Relaxed point defects in GaAl3P4 (P-43m)

Each is one defect in a periodic cell, named by the atoms that it adds and removes. Nearby atoms may have rearranged, and its site needn't be the most stable one. Unless it was free, the lattice is the bulk crystal's, which may come from another functional.

Si in place of one P atom (Al18Ga6P23Si, charge +3), relaxed in r2SCAN:
48
Lattice="-5.4738 -5.4738 5.4738 -5.4738 5.4738 5.4738 -5.4738 0 -10.9475" pbc="T T T"
P -9.587 -1.409 -6.788
P -6.954 1.327 -6.77
Ga -10.951 -0.016 -5.467
Ga -5.357 0.143 -5.523
Al -8.065 -2.553 -5.381
Al -8.306 2.703 -5.44
P -6.657 -1.171 -4.165
P -9.631 1.361 -4.078
Si -8.913 -3.313 -3.142
Al -2.757 0.016 -2.76
Al -8.118 0.084 -2.811
Al -10.988 2.697 -2.722
Al -11.215 -2.744 -2.602
P -7.085 -3.905 -1.708
P -9.483 -1.377 -1.508
P -4.089 -1.378 -1.396
P -6.802 1.391 -1.381
P -12.389 1.392 -1.331
P -9.63 4.042 -1.33
Al -8.18 -2.645 0.014
Ga -11 0.034 -0.043
Ga -5.443 0.007 -0.031
Al -8.204 2.682 -0.013
P -9.494 -4.029 1.331
P -12.292 -1.431 1.287
P -9.556 1.303 1.323
P -1.427 -1.399 1.42
P -6.784 -1.348 1.359
P -4.11 1.358 1.37
P -6.887 4.081 1.372
Al -10.872 2.811 2.594
Al -10.915 -2.762 2.71
Al -8.174 -0.004 2.721
Al -5.498 2.689 2.727
Al -5.469 -2.732 2.753
Al -2.806 -0.019 2.764
Al -13.491 -0.382 2.944
P -6.876 -4.073 4.097
P -9.56 -1.38 4.06
P -6.846 1.349 4.116
P -4.113 4.09 4.089
Ga -5.789 5.191 5.22
Al -8.227 2.713 5.442
Al -8.239 -2.742 5.505
Ga -10.788 -0.21 5.633
P -9.606 1.385 6.835
P -6.874 -1.36 6.85
Al -8.241 0.024 8.219

Si in place of one P atom (Al36Ga12P47Si, charge -1), relaxed in r2SCAN:
96
Lattice="5.4738 10.9475 5.4738 5.4738 5.4738 -10.9475 -5.4738 10.9475 -5.4738" pbc="T T T"
Al -0.004 13.699 -13.689
P 1.373 15.033 -12.3
Al 2.752 8.207 -10.952
Ga -0.003 16.424 -10.963
Al 2.736 19.158 -10.964
Ga 0.003 10.951 -10.95
Al 2.737 13.676 -10.947
P 4.084 9.595 -9.572
P 1.374 12.32 -9.582
P -1.366 15.053 -9.584
P 4.107 15.053 -9.583
P 1.372 17.794 -9.584
P 4.102 20.526 -9.583
Al 2.75 5.466 -8.212
Al 0.005 8.209 -8.214
Al 5.463 8.217 -8.202
Al -2.737 10.94 -8.2
Al 2.726 10.95 -8.214
Al 0.007 13.681 -8.226
Al 5.475 13.683 -8.215
Al 2.738 16.42 -8.217
Al 5.479 19.163 -8.214
Al 2.738 21.894 -8.21
P -1.353 12.327 -6.871
P 1.372 15.052 -6.85
P 4.106 17.794 -6.852
P 4.078 6.855 -6.83
P 1.368 9.579 -6.843
P 6.829 9.597 -6.826
P 4.1 12.321 -6.847
P 6.842 15.049 -6.845
P 1.37 20.525 -6.844
P 6.846 20.526 -6.843
P 4.103 23.268 -6.847
Al 2.736 2.735 -5.471
Ga -0.001 5.477 -5.472
Al -2.739 8.225 -5.48
Al 2.724 8.208 -5.468
Ga -0.013 10.948 -5.479
Ga -5.45 10.97 -5.452
Ga 5.473 10.955 -5.465
Al -2.727 13.691 -5.488
Al 2.734 13.683 -5.475
Al 8.206 13.677 -5.467
Ga 0.01 16.429 -5.475
Ga 5.478 16.424 -5.474
Al 2.746 19.162 -5.475
P 1.368 6.845 -4.101
P -1.352 9.56 -4.102
P 4.1 9.578 -4.103
Si -4.095 12.329 -4.097
P 1.364 12.321 -4.105
P 6.837 12.319 -4.093
P 9.564 15.04 -4.119
P -1.351 15.07 -4.121
P 4.105 15.051 -4.106
P 1.383 17.794 -4.113
P 6.851 17.791 -4.105
P 4.109 20.529 -4.108
Al -0.002 2.733 -2.723
Al 2.736 5.475 -2.75
Al 0.003 8.203 -2.74
Al 5.474 8.209 -2.741
Al -2.734 10.931 -2.734
Al 2.731 10.947 -2.739
Al -0.014 13.685 -2.74
Al 5.475 13.688 -2.73
Al -2.737 16.404 -2.74
Al 2.74 16.421 -2.737
Al 0.008 19.151 -2.743
P 1.377 4.122 -1.391
P -1.37 6.841 -1.374
P 4.102 6.847 -1.376
P 1.368 9.579 -1.369
P -1.361 12.309 -1.363
P 4.097 12.321 -1.371
P 1.368 15.053 -1.374
P 6.842 15.054 -1.366
P -1.376 17.791 -1.378
P 4.103 17.795 -1.373
P 1.357 20.513 -1.386
Ga -0.002 5.459 -0.002
Al 2.735 8.209 0
Ga 0.004 10.96 0.002
Ga 5.474 10.95 0.002
Al 2.736 13.689 0.003
Ga 0 16.426 -0.002
P 1.371 6.838 1.369
P 4.105 9.576 1.367
P 1.375 12.32 1.372
P 6.844 12.316 1.375
P 4.107 15.052 1.371
P 1.369 17.799 1.368
Al 2.736 10.95 2.735
Al 2.735 16.422 2.733
P 4.09 12.305 4.089

Si in place of one P atom (Al36Ga12P47Si, charge +1, atomic moments summing to 1 μB), relaxed in r2SCAN:
96
Lattice="5.4738 10.9475 5.4738 5.4738 5.4738 -10.9475 -5.4738 10.9475 -5.4738" pbc="T T T"
Al 0.004 13.69 -13.693
P 1.37 15.035 -12.3
P 4.102 23.262 -12.317
Al 2.747 13.678 -10.939
Ga 0.011 16.413 -10.943
Al 2.744 19.144 -10.939
Ga 5.474 21.894 -10.945
P 4.085 9.586 -9.592
P 1.365 12.309 -9.58
P -1.371 15.041 -9.579
P 4.107 15.045 -9.572
P 1.372 17.782 -9.575
P 6.846 17.796 -9.572
P 4.102 20.527 -9.58
Al 5.397 8.264 -8.166
Al 8.207 10.947 -8.211
Al 2.721 10.951 -8.203
Al 0.014 13.694 -8.217
Al 5.473 13.678 -8.208
Al 2.741 16.415 -8.208
Al 8.192 16.41 -8.227
Al 0.008 19.151 -8.208
Al 5.467 19.158 -8.211
Al 2.737 21.889 -8.211
P -1.353 12.295 -6.853
P 9.537 17.805 -6.882
P 4.098 23.273 -6.853
P 4.09 6.817 -6.833
P 1.372 9.567 -6.843
P 6.854 9.569 -6.841
P 4.104 12.31 -6.845
P 1.375 15.045 -6.835
P 6.837 15.05 -6.843
P 4.099 17.791 -6.844
P 1.368 20.523 -6.844
P 6.832 20.534 -6.848
Al -2.741 8.217 -5.465
Al 2.732 8.215 -5.463
Ga 0.016 10.941 -5.462
Ga 5.468 10.951 -5.468
Al -2.67 13.744 -5.54
Al 2.741 13.679 -5.465
Al 8.202 13.679 -5.485
Ga 0.013 16.427 -5.475
Ga 5.467 16.42 -5.476
Ga 10.878 16.45 -5.526
Al 2.735 19.158 -5.475
Al 8.185 19.159 -5.484
Ga 5.462 21.9 -5.482
P 1.377 6.829 -4.102
P -1.338 9.555 -4.104
P 4.113 9.57 -4.104
Si -4.092 12.254 -4.091
P 1.381 12.308 -4.097
P 6.846 12.316 -4.103
P -1.355 15.05 -4.086
P 4.104 15.052 -4.103
P 9.569 15.054 -4.11
P 1.374 17.792 -4.092
P 6.835 17.792 -4.106
P 4.101 20.525 -4.107
Al 2.754 5.473 -2.744
Al 0.018 8.198 -2.725
Al -2.649 10.919 -2.67
Al 2.744 10.937 -2.728
Al 0.021 13.673 -2.723
Al 5.466 13.681 -2.736
Al 2.74 16.419 -2.728
Al 8.19 16.413 -2.745
Al -0.011 19.157 -2.735
Al 5.467 19.159 -2.737
Al 2.729 21.89 -2.747
P 1.361 4.107 -1.376
P -1.369 6.837 -1.369
P 4.107 6.837 -1.364
P 1.378 9.57 -1.362
P 4.105 12.314 -1.368
P 6.835 15.048 -1.37
P 1.375 15.054 -1.362
P 4.101 17.799 -1.369
P 1.366 20.534 -1.368
P -1.325 12.315 -1.329
Ga 0.001 5.479 0.002
Al 2.743 8.205 0.005
Ga 0.024 10.936 0.026
Ga 5.475 10.944 -0.002
Al 2.741 13.683 0.004
Al 8.207 13.682 -0.007
Ga 5.469 16.424 -0.003
P 1.371 6.839 1.372
P 4.107 9.577 1.369
P 6.843 12.317 1.368
P 4.106 15.058 1.366
P 1.37 17.795 1.37
Al 5.47 13.683 2.722
Al 2.734 16.42 2.735

Si in place of one P atom (Al36Ga12P47Si, atomic moments summing to 0.5 μB), loosely relaxed in r2SCAN:
96
Lattice="5.4738 10.9475 5.4738 5.4738 5.4738 -10.9475 -5.4738 10.9475 -5.4738" pbc="T T T"
Si 1.336 17.736 -15.015
P 1.369 15.038 -12.308
P 4.123 17.786 -12.296
P 4.101 23.271 -12.318
Ga 0.009 16.428 -10.961
Al 2.731 19.155 -10.953
Ga 5.464 10.963 -10.945
Al 2.735 13.683 -10.941
Ga 5.48 16.424 -10.933
Ga 5.469 21.898 -10.947
P 4.068 9.614 -9.593
P 1.348 12.323 -9.575
P 6.84 12.32 -9.573
P 4.1 15.05 -9.576
P -1.372 15.054 -9.583
P 1.367 17.791 -9.578
P 6.843 17.794 -9.575
P 4.096 20.527 -9.584
Al 0.002 8.211 -8.213
Al 5.461 8.306 -8.215
Al 2.718 10.963 -8.211
Al 8.203 10.957 -8.196
Al -0.012 13.69 -8.211
Al 5.466 13.684 -8.206
Al 2.731 16.416 -8.212
Al 8.201 16.42 -8.217
Al 0.001 19.157 -8.21
Al 5.465 19.16 -8.215
Al 2.732 21.893 -8.214
Al 5.471 24.64 -8.222
P 4.113 6.852 -6.86
P 6.834 20.532 -6.852
P 4.096 23.271 -6.854
P 1.369 9.58 -6.843
P 6.837 9.613 -6.815
P -1.387 12.307 -6.829
P 4.093 12.322 -6.842
P 1.362 15.045 -6.84
P 6.838 15.05 -6.847
P 4.095 17.792 -6.849
P 1.366 20.525 -6.843
Ga 0.003 5.477 -5.473
Al 2.746 8.216 -5.479
Ga 0.006 10.941 -5.463
Ga 5.468 10.967 -5.455
Al 2.735 13.686 -5.466
Al 8.199 13.679 -5.474
Al -2.701 13.761 -5.496
Ga 0.01 16.428 -5.475
Ga 5.472 16.421 -5.479
Al 2.737 19.159 -5.475
Al 8.205 19.158 -5.488
Ga 5.464 21.899 -5.482
P 1.387 6.836 -4.105
P -1.335 9.544 -4.107
P 4.103 9.579 -4.098
P 1.373 12.317 -4.095
P 6.836 12.327 -4.091
P 9.563 15.039 -4.119
P -1.356 15.066 -4.08
P 4.105 15.056 -4.104
P 1.376 17.786 -4.106
P 6.842 17.794 -4.111
P 4.103 20.528 -4.105
Al 8.218 16.423 -2.752
Al 2.748 5.475 -2.741
Al 0.021 8.197 -2.735
Al -2.673 10.916 -2.724
Al 2.738 10.944 -2.727
Al 0.008 13.677 -2.719
Al 5.473 13.695 -2.728
Al 2.74 16.418 -2.731
Al 0 19.147 -2.748
Al 2.721 21.882 -2.737
P 1.352 4.115 -1.374
P 4.102 6.843 -1.365
P -1.375 6.851 -1.376
P 1.37 9.577 -1.362
P 4.103 12.323 -1.367
P 1.372 15.055 -1.363
P 6.848 15.062 -1.37
P 4.106 17.794 -1.374
P 1.36 20.502 -1.391
Al 2.737 8.21 0.006
Ga 5.472 10.946 0.001
Al 2.739 13.687 0.007
Al 8.208 13.683 -0.004
Al 2.734 19.16 -0.005
P 4.103 9.577 1.368
P 6.842 12.319 1.369
P 4.108 15.058 1.368
P 1.368 17.795 1.366
Al 5.464 13.674 2.736
Al 2.734 16.423 2.733
P 4.082 12.311 4.082
Ga 5.472 10.949 5.449

Zn in place of one Al atom (Al17Ga6P24Zn, charge +1), loosely relaxed in r2SCAN:
48
Lattice="-5.4738 -5.4738 5.4738 -5.4738 5.4738 5.4738 -5.4738 0 -10.9475" pbc="T T T"
P -6.888 -1.379 -9.504
P -6.954 1.32 -6.758
P -9.592 4.116 -6.806
Ga -5.402 0.051 -5.525
Al -8.182 -2.605 -5.397
Al -8.284 2.696 -5.425
P -6.673 -1.327 -4.162
P -9.627 1.336 -4.059
P -9.368 -3.59 -3.585
Al -8.139 -0.065 -2.853
Al -2.746 0.004 -2.774
Al -5.476 2.719 -2.759
Zn -11.432 -2.697 -2.7
Al -10.933 2.743 -2.697
P -9.332 -1.89 -1.898
P -4.072 -1.358 -1.375
P -6.852 1.325 -1.411
P -12.387 1.415 -1.351
P -9.538 4.126 -1.396
Al -8.115 -2.824 -0.076
Al -8.176 2.739 -0.053
Ga -5.472 -0.004 -0.014
Ga -11.172 0.162 0.16
P -9.543 -4.065 1.33
P -6.858 -1.374 1.325
P -9.524 1.34 1.319
P -12.375 -1.382 1.382
P -4.127 1.365 1.384
P -6.837 4.1 1.359
Al -5.498 -2.721 2.726
Al -8.204 -0.037 2.729
Al -10.887 2.734 2.725
Al -5.509 2.731 2.741
Al -2.808 0.001 2.796
Al -13.615 0.073 2.829
P -6.886 -4.067 4.101
P -9.585 -1.402 4.076
P -4.161 -1.381 4.141
P -12.144 1.316 4.136
P -6.869 1.368 4.1
Ga -5.723 5.316 5.335
Al -8.264 -2.726 5.49
Ga -10.87 -0.049 5.503
Ga -5.527 0.004 5.493
Al -8.226 2.725 5.478
P -6.976 -1.29 6.803
P -9.599 1.391 6.867
Al -8.264 0.036 8.22

Zn in place of one Al atom (Al17Ga6P24Zn, charge +3), loosely relaxed in r2SCAN:
48
Lattice="-5.4738 -5.4738 5.4738 -5.4738 5.4738 5.4738 -5.4738 0 -10.9475" pbc="T T T"
P -6.93 1.307 -6.792
Al -8.176 -2.541 -5.489
Ga -5.404 0.05 -5.537
Al -8.291 2.694 -5.457
P -6.667 -1.311 -4.142
P -9.64 1.346 -4.094
P -9.048 -3.429 -3.425
Al -8.137 0.021 -2.883
Al -2.759 -0.003 -2.778
Al -10.946 2.735 -2.724
Al -5.474 2.726 -2.728
Zn -11.408 -2.636 -2.628
P -9.221 -1.899 -1.929
P -4.075 -1.348 -1.362
P -6.869 1.341 -1.407
P -12.408 1.414 -1.364
P -9.581 4.096 -1.375
Al -8.117 -2.854 0.008
Ga -5.488 -0.013 -0.03
Al -8.186 2.738 -0.038
Ga -11.253 0.281 0.275
P -9.578 -4.072 1.348
P -6.871 -1.369 1.327
P -9.527 1.352 1.346
P -12.391 -1.376 1.391
P -1.43 -1.4 1.424
P -4.14 1.353 1.36
P -6.855 4.097 1.356
Al -5.508 -2.746 2.716
Al -10.868 2.75 2.747
Al -5.523 2.7 2.704
Al -8.205 -0.044 2.751
Al -2.819 -0.002 2.751
Al -13.613 -0.024 2.906
P -6.888 -4.083 4.089
P -9.566 -1.412 4.091
P -4.189 -1.357 4.11
P -12.137 1.326 4.148
P -6.879 1.37 4.096
P -4.116 4.084 4.097
Ga -5.809 5.175 5.204
Al -8.252 -2.756 5.501
Ga -10.872 -0.088 5.501
Ga -5.54 0.017 5.475
Al -8.246 2.706 5.472
P -6.939 -1.305 6.808
P -9.614 1.379 6.848
Al -8.285 0.024 8.196

Zn in place of one Al atom (Al17Ga6P24Zn, atomic moments summing to 0.5 μB), relaxed in r2SCAN:
48
Lattice="-5.4738 -5.4738 5.4738 -5.4738 5.4738 5.4738 -5.4738 0 -10.9475" pbc="T T T"
Al -8.21 -0.005 -8.188
P -6.853 1.366 -6.844
Al -8.225 -2.752 -5.463
Ga -10.941 -0.005 -5.463
Ga -5.494 -0.006 -5.49
Al -8.198 2.72 -5.483
Ga -10.933 5.467 -5.459
P -9.569 -4.109 -4.103
P -6.851 -1.372 -4.104
P -12.313 -1.335 -4.085
P -9.579 1.382 -4.105
P -4.108 1.366 -4.112
Zn -10.949 -2.79 -2.739
Al -5.486 -2.738 -2.741
Al -8.205 0.012 -2.742
Al -2.739 0.001 -2.737
Al -10.95 2.735 -2.736
P -15.045 -1.372 -1.368
P -4.108 -1.371 -1.376
P -9.58 -1.334 -1.388
P -12.321 1.381 -1.368
P -6.838 1.379 -1.366
P -9.577 4.106 -1.374
Al -8.233 -2.747 -0.028
Ga -10.956 -0.006 -0.013
Ga -5.472 -0.004 0
Al -8.212 2.741 -0.001
P -12.309 -1.377 1.369
P -6.862 -1.367 1.359
P -1.375 -1.366 1.374
P -9.579 1.375 1.369
P -4.106 1.362 1.377
P -6.841 4.104 1.376
Al -10.937 -2.74 2.737
Al -5.489 -2.74 2.737
Al -13.688 -0.007 2.717
Al -8.212 0.006 2.738
Al -5.465 2.738 2.741
P -6.844 -4.106 4.114
P -9.564 -1.369 4.114
P -4.117 -1.378 4.104
P -12.319 1.362 4.098
P -6.844 1.376 4.106
Al -8.192 -2.744 5.504
Ga -10.951 -0.005 5.472
Al -8.213 2.741 5.476
P -9.588 1.38 6.84
Al -8.218 0.011 8.213

Zn in place of one Al atom (Al17Ga6P24Zn, charge +2, atomic moments summing to 0.5 μB), loosely relaxed in r2SCAN:
48
Lattice="-5.4738 -5.4738 5.4738 -5.4738 5.4738 5.4738 -5.4738 0 -10.9475" pbc="T T T"
P -6.89 -1.377 -9.51
P -6.934 1.337 -6.753
P -9.59 4.098 -6.829
Ga -5.401 0.061 -5.514
Al -8.182 -2.57 -5.447
Al -8.286 2.71 -5.432
P -6.676 -1.324 -4.161
P -9.645 1.349 -4.077
P -9.292 -3.592 -3.595
Al -8.143 -0.01 -2.889
Zn -11.423 -2.806 -2.812
Al -2.752 0.005 -2.766
Al -5.484 2.726 -2.732
Al -10.939 2.751 -2.702
P -9.159 -2.026 -2.027
P -4.076 -1.344 -1.357
P -6.876 1.328 -1.4
P -9.561 4.119 -1.376
P -12.388 1.419 -1.349
Al -8.109 -2.863 -0.015
Ga -5.481 -0.002 -0.013
Al -8.186 2.751 -0.037
Ga -11.249 0.289 0.295
P -6.868 -1.368 1.328
P -9.565 -4.066 1.354
P -12.384 -1.377 1.397
P -9.523 1.37 1.362
P -4.132 1.367 1.374
P -6.844 4.104 1.367
Al -5.495 -2.723 2.721
Al -8.21 -0.038 2.746
Al -5.514 2.718 2.727
Al -2.805 0.018 2.778
Al -10.886 2.758 2.756
Al -13.616 0.031 2.87
P -6.885 -4.062 4.098
P -9.588 -1.397 4.089
P -4.166 -1.358 4.121
P -12.138 1.309 4.148
P -6.878 1.375 4.098
Ga -5.768 5.245 5.257
Al -8.265 -2.728 5.492
Ga -10.863 -0.051 5.532
Ga -5.535 0.013 5.47
Al -8.235 2.721 5.482
P -6.952 -1.289 6.806
P -9.59 1.388 6.876
Al -8.26 0.027 8.222

Zn in place of one Al atom (Al35Ga12P48Zn, charge -1), relaxed in r2SCAN:
96
Lattice="5.4738 10.9475 5.4738 5.4738 5.4738 -10.9475 -5.4738 10.9475 -5.4738" pbc="T T T"
Al 2.738 10.942 -13.681
Al 0.002 13.691 -13.684
Al 2.723 21.874 -13.663
P 1.368 15.058 -12.317
P 4.091 17.789 -12.322
Al 2.73 13.683 -10.955
Ga -0.028 16.432 -10.962
Al 2.722 19.177 -10.961
Al 2.753 8.229 -10.932
Ga 0.005 10.947 -10.947
Ga 5.449 10.93 -10.933
Al -2.735 13.681 -10.944
Ga 5.471 21.896 -10.948
P 4.107 9.572 -9.576
P 1.372 12.319 -9.577
P -1.37 15.043 -9.571
P 4.104 15.046 -9.58
P 1.37 17.788 -9.586
P 6.844 17.783 -9.573
P 4.109 20.522 -9.576
P 6.844 23.262 -9.575
Al 2.752 5.476 -8.183
Al 0.013 8.204 -8.211
Zn 5.474 8.203 -8.213
Al -2.731 10.939 -8.209
Al 2.75 10.926 -8.233
Al 0 13.676 -8.214
Al 5.474 13.672 -8.211
Al 2.731 16.416 -8.219
Al 0 19.152 -8.221
Al 5.475 19.158 -8.21
Al 2.738 21.891 -8.213
P 4.103 17.784 -6.85
P 4.102 6.843 -6.848
P 1.377 9.571 -6.843
P 6.841 9.572 -6.846
P -1.364 12.314 -6.849
P 4.102 12.309 -6.847
P 1.369 15.047 -6.845
P 6.843 15.046 -6.843
P 9.577 17.787 -6.837
P 1.368 20.521 -6.844
P 6.841 20.521 -6.846
P 4.105 23.263 -6.847
Ga 0.004 5.472 -5.468
Al -2.733 8.207 -5.473
Al 2.75 8.181 -5.485
Ga 0.004 10.939 -5.479
Ga 5.5 10.93 -5.489
Ga -5.444 10.956 -5.46
Al -2.75 13.654 -5.462
Al 2.739 13.672 -5.479
Al 8.218 13.685 -5.466
Ga -0.005 16.413 -5.473
Ga 5.481 16.422 -5.468
Al 2.741 19.152 -5.477
P 1.37 6.839 -4.093
P -1.361 9.57 -4.106
P 4.105 9.573 -4.113
P -4.102 12.314 -4.102
P 1.371 12.314 -4.101
P 6.845 12.32 -4.099
P -1.376 15.047 -4.106
P 4.103 15.045 -4.107
P 9.582 15.057 -4.104
P 1.372 17.787 -4.108
P 6.857 17.785 -4.101
P 4.108 20.518 -4.106
Al -2.75 10.95 -2.763
Al 0.001 2.73 -2.725
Al 2.731 5.458 -2.732
Al -0.003 8.202 -2.737
Al 2.738 10.932 -2.743
Al -0.01 13.678 -2.738
Al 5.475 13.678 -2.734
Al 2.738 16.414 -2.738
Al 0.005 19.153 -2.737
P 1.368 4.098 -1.361
P -1.373 6.846 -1.374
P 4.102 6.842 -1.375
P 1.367 9.573 -1.369
P 4.095 12.314 -1.374
P 1.368 15.046 -1.371
P 6.836 15.042 -1.365
P -1.371 17.795 -1.375
P 4.104 17.788 -1.374
P 1.375 20.515 -1.378
Al 2.731 8.199 0.002
Ga -0.007 10.948 -0.006
Ga 5.473 10.946 0
Al 2.734 13.679 0.004
P 1.37 6.835 1.371
P 4.104 9.572 1.367
P 6.845 12.313 1.372
P 4.105 15.045 1.371
Al 2.744 10.942 2.745

Ni in place of one Ga atom (Al18Ga5NiP24, charge -1, atomic moments summing to 1.5 μB), loosely relaxed in r2SCAN:
48
Lattice="-5.4738 -5.4738 5.4738 -5.4738 5.4738 5.4738 -5.4738 0 -10.9475" pbc="T T T"
P -6.845 1.377 -6.843
Al -8.25 -2.774 -5.467
Ga -5.477 -0.002 -5.478
Al -8.221 2.774 -5.508
P -9.662 -4.18 -4.193
P -12.304 -1.37 -4.114
P -6.859 -1.38 -4.113
P -9.579 1.396 -4.116
Al -10.932 -2.776 -2.78
Al -8.215 0.014 -2.752
Al -10.969 2.779 -2.761
Al -5.476 -2.728 -2.738
Al -2.701 0.032 -2.698
P -6.851 -4.103 -1.382
P -9.574 -1.378 -1.392
P -4.102 -1.363 -1.375
P -15.04 -1.303 -1.378
P -12.313 1.382 -1.384
P -6.842 1.373 -1.368
P -9.57 4.115 -1.379
Al -8.211 -2.733 -0.002
Ga -10.948 -0.001 -0.02
Ga -5.471 -0.004 0.012
Al -8.208 2.751 -0.003
P -9.571 -4.104 1.377
P -12.318 -1.36 1.367
P -6.846 -1.379 1.388
P -1.369 -1.291 1.366
P -9.575 1.374 1.364
P -4.108 1.38 1.376
P -6.847 4.117 1.373
Al -10.945 -2.727 2.732
Al -13.719 0.031 2.693
Al -8.204 0.014 2.747
Al -2.747 -0.007 2.745
Al -5.489 -2.777 2.777
Al -5.449 2.776 2.752
P -9.561 -1.379 4.108
P -4.112 -1.371 4.106
P -6.84 1.398 4.11
P -6.763 -4.179 4.193
Al -8.172 -2.772 5.462
Ga -10.94 0.001 5.471
Ga -5.471 0.002 5.469
Al -8.195 2.779 5.503
Ni -5.466 5.351 5.462
P -9.573 1.38 6.839
Al -8.196 -0.008 8.193

Ni in place of one Ga atom (Al18Ga5NiP24, charge +1, atomic moments summing to 1.4 μB), loosely relaxed in r2SCAN:
48
Lattice="-5.4738 -5.4738 5.4738 -5.4738 5.4738 5.4738 -5.4738 0 -10.9475" pbc="T T T"
P -6.873 1.387 -6.824
Al -8.222 -2.778 -5.506
Ga -5.495 -0.005 -5.465
Al -8.222 2.793 -5.451
P -9.627 -4.228 -4.149
P -12.304 -1.387 -4.113
P -6.874 -1.399 -4.116
P -9.577 1.39 -4.116
P -4.109 1.369 -4.107
Al -8.21 0.002 -2.75
Al -2.757 -0.024 -2.762
Al -10.915 2.791 -2.764
Al -10.967 -2.777 -2.748
Al -5.467 2.733 -2.734
P -9.566 -1.396 -1.403
P -4.125 -1.357 -1.378
P -12.293 1.388 -1.406
P -6.848 1.366 -1.37
P -9.577 4.119 -1.358
P -15.09 -1.234 -1.325
Al -8.209 -2.747 -0.003
Ga -10.92 0 -0.025
Ga -5.495 -0.004 0.017
Al -8.208 2.734 -0.004
P -1.333 -1.23 1.323
P -6.839 4.122 1.35
P -12.291 -1.353 1.369
P -6.851 -1.397 1.397
P -9.568 1.368 1.367
P -4.131 1.387 1.398
Al -5.453 -2.78 2.744
Al -8.208 0.001 2.744
Al -10.953 2.732 2.727
Al -13.659 -0.023 2.753
Al -2.767 0.03 2.762
Al -5.501 2.791 2.754
P -9.546 -1.398 4.109
P -4.115 -1.389 4.106
P -12.311 1.37 4.099
P -6.839 1.389 4.109
P -6.802 -4.23 4.152
Al -8.191 2.793 5.442
Ni -5.471 -5.47 5.472
Al -8.199 -2.778 5.499
Ga -10.921 -0.001 5.454
Ga -5.472 0.01 5.471
P -9.544 1.387 6.823
Al -8.177 0.024 8.179

Ni in place of one Ga atom (Al18Ga5NiP24, charge +3), loosely relaxed in r2SCAN:
48
Lattice="-5.4738 -5.4738 5.4738 -5.4738 5.4738 5.4738 -5.4738 0 -10.9475" pbc="T T T"
Al -8.221 0.052 -8.198
P -6.855 1.385 -6.83
Al -8.189 -2.729 -5.531
Ga -5.478 -0.008 -5.461
Al -8.211 2.757 -5.422
P -9.648 -4.215 -4.205
P -12.317 -1.366 -4.097
P -6.863 -1.385 -4.111
P -9.576 1.371 -4.113
Al -10.888 2.765 -2.76
Al -10.989 -2.744 -2.739
Al -8.201 -0.006 -2.737
Al -2.76 -0.049 -2.749
Al -5.465 2.721 -2.73
P -9.559 -1.399 -1.398
P -4.134 -1.357 -1.364
P -12.3 1.39 -1.4
P -6.844 1.37 -1.367
P -9.58 4.122 -1.366
P -15.128 -1.242 -1.266
Al -8.208 -2.76 -0.005
Ga -10.92 -0.003 -0.033
Ga -5.497 0 0.024
Al -8.209 2.731 -0.006
P -1.306 -1.254 1.273
P -9.569 -4.106 1.377
P -12.284 -1.356 1.356
P -6.852 -1.4 1.387
P -9.568 1.37 1.362
P -4.121 1.395 1.4
P -6.838 4.124 1.357
Al -5.431 -2.741 2.729
Al -13.657 -0.051 2.742
Al -8.213 -0.01 2.727
Al -10.954 2.722 2.72
Al -5.536 2.767 2.753
P -9.552 -1.392 4.099
P -4.101 -1.372 4.095
P -12.322 1.367 4.086
P -6.845 1.37 4.109
P -6.769 -4.214 4.198
Ga -10.933 -0.014 5.447
Al -8.209 2.755 5.419
Ni -5.479 -5.455 5.479
Al -8.222 -2.733 5.526
Ga -5.472 0.009 5.47
P -9.571 1.381 6.828
Al -8.196 0.054 8.19

Ni in place of one Ga atom (Al18Ga5NiP24, charge -3), loosely relaxed in r2SCAN:
48
Lattice="-5.4738 -5.4738 5.4738 -5.4738 5.4738 5.4738 -5.4738 0 -10.9475" pbc="T T T"
Al -8.148 -0.07 -8.269
P -6.852 1.372 -6.857
Al -8.269 2.78 -5.553
Ga -5.482 0.008 -5.494
Al -8.278 -2.793 -5.428
P -9.677 -4.187 -4.191
P -12.211 4.191 -4.195
P -6.852 -1.37 -4.109
P -9.582 1.386 -4.108
Al -10.912 -2.789 -2.799
Al -11.023 2.774 -2.782
Al -5.473 -2.718 -2.725
Al -8.224 0.012 -2.748
Al -2.669 0.064 -2.681
P -6.851 -4.104 -1.371
P -9.591 -1.369 -1.377
P -4.076 -1.37 -1.369
P -12.339 1.366 -1.372
P -6.84 1.378 -1.373
P -9.58 4.104 -1.39
Al -8.21 -2.718 0
Ga -10.973 0.004 -0.01
Ga -5.443 0.005 0.002
Al -8.211 2.761 -0.004
P -9.57 -4.105 1.368
P -12.341 -1.369 1.363
P -6.826 -1.365 1.371
P -9.58 1.378 1.369
P -4.079 1.366 1.368
P -6.839 4.102 1.382
Al -10.948 -2.718 2.721
Al -8.196 0.011 2.743
Al -13.749 0.064 2.674
Al -5.505 -2.789 2.791
Al -5.397 2.773 2.777
P -9.567 -1.372 4.104
P -4.093 -1.371 4.094
P -6.838 1.384 4.102
P -6.741 -4.185 4.182
P -4.203 4.189 4.186
Al -8.14 -2.795 5.421
Ga -10.939 0.007 5.486
Ga -5.472 -0.018 5.471
Al -8.148 2.781 5.547
P -6.851 -1.371 6.845
P -9.566 1.372 6.848
Al -8.268 -0.068 8.261
Ni -10.945 -0.001 10.942
